Relaxed surfaces of Co3Se4 (C2/m)

Miller indices refer to the conventional cell with roughly a = 11.9 Å, b = 3.6 Å, c = 6.1 Å, beta = 119.7°. A slab's termination, or an adsorbate's site, needn't be the most stable one. Unless it was free, the lattice is the bulk crystal's, which may come from another functional.

A (20-1) slab (12 Co and 16 Se atoms), relaxed in r2SCAN:
28
Lattice="6.4137 0 0 -1.9835 6.8598 0 0 0 22.6473" pbc="T T F"
Se 0.29 1.937 7.027
Se -0.701 5.367 7.027
Co 2.23 0.642 7.58
Se 3.217 2.786 7.568
Co 1.238 4.072 7.58
Se 2.225 6.216 7.568
Co 5.395 3.421 8.662
Co 4.403 6.851 8.662
Se 2.076 0.598 9.883
Se 1.084 4.028 9.883
Co 3.053 2.74 9.997
Co 2.061 6.169 9.997
Se 5.142 1.493 10.248
Se 4.151 4.923 10.248
Se 3.218 2.788 12.399
Se 2.226 6.218 12.399
Co 5.307 1.542 12.651
Co 4.316 4.972 12.651
Se 0.863 0.253 12.764
Se -0.129 3.683 12.764
Co 2.966 0.86 13.986
Co 1.974 4.29 13.986
Co 0.709 0.209 15.067
Se 5.143 1.495 15.079
Co -0.283 3.639 15.067
Se 4.152 4.925 15.079
Se 1.656 2.344 15.621
Se 0.664 5.774 15.621

A (30-1) slab (36 Co and 48 Se atoms), relaxed in r2SCAN:
84
Lattice="7.1408 0 0 3.5614 16.2923 0 0 0 24.6855" pbc="T T F"
Se 3.564 3.837 7.031
Se 7.135 3.837 7.031
Se 3.555 11.598 7.005
Se 7.125 11.598 7.005
Se 3.569 6.94 7.187
Se 7.139 6.94 7.187
Co 1.77 5.417 7.402
Co 5.34 5.417 7.402
Se 3.554 14.729 7.438
Se 7.124 14.729 7.438
Co 5.338 13.128 7.484
Co 8.908 13.128 7.484
Co 3.563 9.218 7.675
Co 7.133 9.218 7.675
Se 1.779 1.352 9.002
Se 5.349 1.352 9.002
Se 5.347 9.447 9.139
Se 8.917 9.447 9.139
Co 3.567 2.91 9.291
Co 7.137 2.91 9.291
Co 5.337 15.102 9.268
Co 8.908 15.102 9.268
Co 3.564 11.177 9.407
Co 7.135 11.177 9.407
Se 1.774 4.542 9.553
Se 5.345 4.542 9.553
Se 5.347 12.647 9.703
Se 8.918 12.647 9.703
Se 3.564 7.13 11.05
Se 7.135 7.13 11.05
Se 3.561 15.331 11.074
Se 7.131 15.331 11.074
Co 1.781 0.676 11.285
Co 5.351 0.676 11.285
Co 3.572 4.653 11.306
Co 7.143 4.653 11.306
Co 5.349 8.637 11.373
Co 8.919 8.637 11.373
Se 3.568 2.191 11.582
Se 7.139 2.191 11.582
Se 3.565 10.288 11.63
Se 7.135 10.288 11.63
Se 1.784 4.846 13.056
Se 5.355 4.846 13.056
Se 5.351 12.943 13.104
Se 8.921 12.943 13.104
Co 3.57 6.497 13.312
Co 7.141 6.497 13.312
Co 5.347 10.481 13.379
Co 8.917 10.481 13.379
Co 3.568 14.457 13.401
Co 7.138 14.457 13.401
Se 1.784 8.004 13.636
Se 5.355 8.004 13.636
Se 5.349 16.095 13.612
Se 8.92 16.095 13.612
Se 3.572 2.487 14.982
Se 7.142 2.487 14.982
Se 3.575 10.592 15.133
Se 7.145 10.592 15.133
Co 1.785 3.957 15.278
Co 5.355 3.957 15.278
Co 0.011 0.032 15.417
Co 3.582 0.032 15.417
Co 5.353 12.224 15.394
Co 8.923 12.224 15.394
Se 3.572 5.686 15.546
Se 7.143 5.686 15.546
Se 3.57 13.782 15.683
Se 7.14 13.782 15.683
Co 1.786 5.916 17.01
Co 5.356 5.916 17.01
Se 1.795 0.405 17.247
Se 5.365 0.405 17.247
Co 3.581 2.006 17.202
Co 7.152 2.006 17.202
Co 3.579 9.716 17.284
Co 7.149 9.716 17.284
Se 5.351 8.194 17.498
Se 8.921 8.194 17.498
Se 1.794 3.536 17.68
Se 5.365 3.536 17.68
Se 5.355 11.296 17.655
Se 8.925 11.296 17.655

A (40-1) slab (24 Co and 32 Se atoms, net moment 0.1 μB), relaxed in r2SCAN with the first 20 atoms held:
56
Lattice="7.1408 0 0 1.7799 10.6705 0 0 0 26.4243" pbc="T T F"
Co 3.566 9.243 11.098
Co 7.136 9.243 11.098
Se 3.569 0.143 11.644
Se 7.139 0.143 11.644
Se 3.566 5.158 12.119
Se 7.137 5.158 12.119
Co 1.779 6.729 12.665
Co 5.349 6.729 12.665
Se 3.565 8.174 13.212
Se 7.135 8.174 13.212
Co 3.563 10.648 13.432
Co 7.133 10.648 13.432
Se 1.781 2.452 13.652
Se 5.352 2.452 13.652
Co 3.567 3.896 14.199
Co 7.138 3.896 14.199
Se 1.78 5.468 14.745
Se 5.35 5.468 14.745
Se 1.777 10.482 15.22
Se 5.348 10.482 15.22
Se 3.568 9.998 5.88
Co 0.287 0.14 7.418
Co 3.274 0.133 7.428
Se 3.537 2.51 7.441
Se 7.129 2.511 7.434
Co 1.761 3.861 8.205
Co 5.331 3.858 8.201
Se 3.553 5.418 8.493
Se 7.111 5.419 8.497
Se 7.125 10.385 8.754
Se 3.556 10.572 9.168
Co 3.577 1.469 9.661
Co 7.112 1.472 9.66
Se 1.774 2.834 10.243
Se 5.344 2.846 10.24
Co 1.77 5.309 10.337
Co 5.342 5.311 10.334
Se 1.773 7.793 10.541
Se 5.353 7.794 10.539
Co 1.78 1.325 15.739
Co 5.353 1.335 15.764
Se 3.555 2.826 16.336
Se 7.15 2.829 16.336
Co 3.729 5.331 16.464
Co 6.976 5.33 16.462
Se 3.57 7.783 16.513
Se 7.122 7.784 16.511
Co 1.774 9.163 17.163
Co 5.345 9.224 17.232
Se 1.748 0.048 17.797
Se 5.382 0.046 17.806
Se 5.348 5.107 18.377
Co 3.907 6.971 18.656
Co 6.791 6.968 18.657
Se 1.777 7.783 19.238
Se 5.349 8.549 19.516
